Relaxed surfaces of GeFe2Al2 (I4/mmm)

Miller indices refer to the conventional cell with roughly a = 3.0 Å, c = 13.9 Å. A slab's termination, or an adsorbate's site, needn't be the most stable one. Unless it was free, the lattice is the bulk crystal's, which may come from another functional.

A (110) slab (20 Al, 20 Fe and 10 Ge atoms), relaxed in r2SCAN:
50
Lattice="7.2639 0 0 2.4835 8.1243 0 0 0 22.6292" pbc="T T F"
Ge 8.48 4.004 6.831
Ge 9.722 8.066 6.831
Al 4.625 0.707 6.968
Al 3.807 3.188 6.978
Al 5.867 4.77 6.968
Al 5.049 7.25 6.978
Fe 1.87 1.56 7.115
Fe 6.565 2.353 7.107
Fe 3.112 5.622 7.115
Fe 7.806 6.415 7.107
Fe 5.963 0.467 9.151
Al 3.207 1.327 9.193
Al 5.335 2.896 9.197
Fe 2.572 3.727 9.17
Fe 7.205 4.529 9.151
Al 4.449 5.389 9.193
Al 6.577 6.958 9.197
Fe 3.814 7.789 9.17
Ge 0.648 2.117 9.251
Ge 1.89 6.179 9.251
Ge 0.056 0.183 11.315
Al 4.782 0.958 11.309
Fe 1.991 1.814 11.317
Fe 6.627 2.614 11.312
Al 3.836 3.47 11.32
Ge 1.298 4.245 11.315
Al 6.024 5.02 11.309
Fe 3.233 5.876 11.317
Fe 7.868 6.677 11.312
Al 5.078 7.532 11.32
Al 3.283 1.533 13.432
Ge 0.706 2.311 13.378
Al 5.411 3.101 13.436
Al 4.525 5.595 13.432
Ge 1.948 6.373 13.378
Al 6.653 7.163 13.436
Fe 6.046 0.701 13.46
Fe 2.655 3.961 13.478
Fe 7.287 4.763 13.46
Fe 3.897 8.023 13.478
Fe 2.053 2.075 15.523
Fe 6.748 2.868 15.514
Fe 3.295 6.137 15.523
Fe 7.99 6.931 15.514
Al 4.811 1.24 15.651
Al 3.993 3.721 15.661
Al 6.053 5.303 15.651
Al 5.234 7.783 15.661
Ge 0.138 0.425 15.798
Ge 1.38 4.487 15.798

A (105) slab (12 Al, 12 Fe and 6 Ge atoms), relaxed in r2SCAN:
30
Lattice="3.0705 0 0 1.5353 10.104 0 0 0 24.3978" pbc="T T F"
Al 3.071 0.298 6.829
Ge 3.071 4.193 6.991
Fe 1.535 2.246 7.117
Al 3.071 8.169 7.07
Fe 1.535 6.141 7.179
Al 1.535 0.239 9.134
Al 3.071 2.47 9.055
Fe 1.535 8.325 9.093
Fe 1.535 4.444 9.159
Ge 3.071 6.402 9.263
Fe 3.071 0.378 11.144
Al 3.071 4.539 11.113
Al 1.535 2.35 11.227
Fe 1.535 6.533 11.232
Ge 3.071 8.526 11.173
Ge 1.535 0.553 13.224
Fe 3.071 2.545 13.166
Al 3.071 6.729 13.17
Al 1.535 4.54 13.285
Fe 1.535 8.701 13.254
Ge 1.535 2.677 15.135
Fe 3.071 4.635 15.239
Fe 3.071 0.754 15.305
Al 1.535 6.608 15.343
Al 3.071 8.84 15.263
Fe 3.071 2.938 17.219
Al 1.535 0.909 17.327
Fe 3.071 6.833 17.281
Ge 1.535 4.885 17.407
Al 1.535 8.781 17.569

A (107) slab (16 Al, 16 Fe and 8 Ge atoms), relaxed in r2SCAN:
40
Lattice="3.0705 0 0 1.5353 12.4015 0 0 0 26.7737" pbc="T T F"
Al 1.535 8.56 7.091
Fe 3.071 10.525 7.337
Ge 3.071 0.077 7.52
Fe 1.535 1.943 7.964
Al 3.071 3.917 7.988
Al 1.535 6.125 8.547
Fe 3.071 8.116 8.986
Ge 1.535 9.997 9.39
Fe 3.071 11.913 9.595
Al 3.071 1.47 9.82
Al 1.535 3.65 10.244
Fe 3.071 5.633 10.529
Ge 1.535 7.561 10.918
Fe 3.071 9.54 11.304
Al 1.535 11.507 11.5
Al 1.535 1.233 11.992
Fe 3.071 3.18 12.206
Ge 1.535 5.107 12.536
Fe 3.071 7.06 12.889
Al 1.535 9.025 13.157
Al 3.071 11.159 13.615
Fe 3.071 0.723 13.884
Ge 1.535 2.676 14.238
Fe 3.071 4.602 14.568
Al 1.535 6.55 14.781
Al 3.071 8.677 15.273
Fe 1.535 10.644 15.469
Ge 1.535 0.222 15.855
Fe 3.071 2.149 16.244
Al 1.535 4.133 16.53
Al 3.071 6.313 16.953
Fe 1.535 8.272 17.178
Ge 3.071 10.187 17.383
Fe 1.535 12.068 17.787
Al 1.535 1.658 18.226
Al 3.071 3.867 18.786
Fe 1.535 5.841 18.809
Ge 3.071 7.706 19.253
Fe 1.535 9.659 19.437
Al 3.071 11.624 19.682
